Relaxed surfaces of K2HfO3 (Pnma)

Miller indices refer to the conventional cell with roughly a = 5.9 Å, b = 10.4 Å, c = 7.0 Å. A slab's termination, or an adsorbate's site, needn't be the most stable one. Unless it was free, the lattice is the bulk crystal's, which may come from another functional.

A (011) slab (8 Hf, 16 K and 24 O atoms), relaxed in r2SCAN:
48
Lattice="5.8207 0 0 0 12.5282 0 0 0 26.8326" pbc="T T F"
K 4.282 3.35 7.893
K 4.449 9.614 7.893
O 4.683 5.701 8.62
O 4.048 11.965 8.62
K 1.361 4.633 9.571
K 1.549 10.897 9.571
O 5.727 2.161 9.667
O 3.004 8.425 9.667
O 2.88 2.283 9.836
O 0.031 8.547 9.836
Hf 4.255 0.708 10.016
Hf 4.476 6.973 10.016
Hf 1.342 1.528 10.984
Hf 1.569 7.792 10.984
O 2.968 6.262 11.237
O 5.763 12.526 11.237
O 2.831 0.1 11.374
O 0.079 6.364 11.374
K 4.428 3.939 11.715
K 4.303 10.203 11.715
O 1.086 2.657 12.489
O 1.825 8.921 12.489
K 1.538 5.121 13.295
K 1.372 11.385 13.295
K 4.449 1.143 13.538
K 4.282 7.407 13.538
O 3.996 3.608 14.343
O 4.735 9.872 14.343
K 1.518 2.325 15.118
K 1.392 8.589 15.118
O 5.742 6.164 15.459
O 2.989 12.428 15.459
O 0.058 0.002 15.596
O 2.852 6.266 15.596
Hf 4.252 4.736 15.849
Hf 4.479 11.001 15.849
Hf 1.344 5.556 16.817
Hf 1.566 11.82 16.817
O 5.79 3.981 16.996
O 2.941 10.245 16.996
O 2.817 4.103 17.166
O 0.093 10.367 17.166
K 4.271 1.631 17.262
K 4.46 7.896 17.262
O 1.773 0.563 18.212
O 1.138 6.827 18.212
K 1.372 2.914 18.939
K 1.539 9.179 18.939

A (010) slab (4 Hf, 8 K and 12 O atoms), relaxed in r2SCAN:
24
Lattice="5.8207 0 0 0 6.9792 0 0 0 24.1667" pbc="T T F"
K 4.506 0.568 7.845
K 1.596 2.922 7.845
O 5.801 5.036 8.207
O 2.891 5.433 8.207
O 0.956 0.787 9.384
O 3.866 2.702 9.384
Hf 4.239 4.579 9.472
Hf 1.329 5.89 9.472
O 5.73 5.154 10.834
O 2.819 5.315 10.834
K 4.457 0.802 11.191
K 1.547 2.688 11.191
K 4.274 4.291 12.976
K 1.364 6.178 12.976
O 3.001 1.664 13.333
O 0.091 1.826 13.333
Hf 4.492 1.089 14.695
Hf 1.581 2.4 14.695
O 1.954 4.277 14.782
O 4.865 6.192 14.782
O 2.93 1.546 15.959
O 0.019 1.943 15.959
K 4.225 4.057 16.321
K 1.314 6.411 16.321
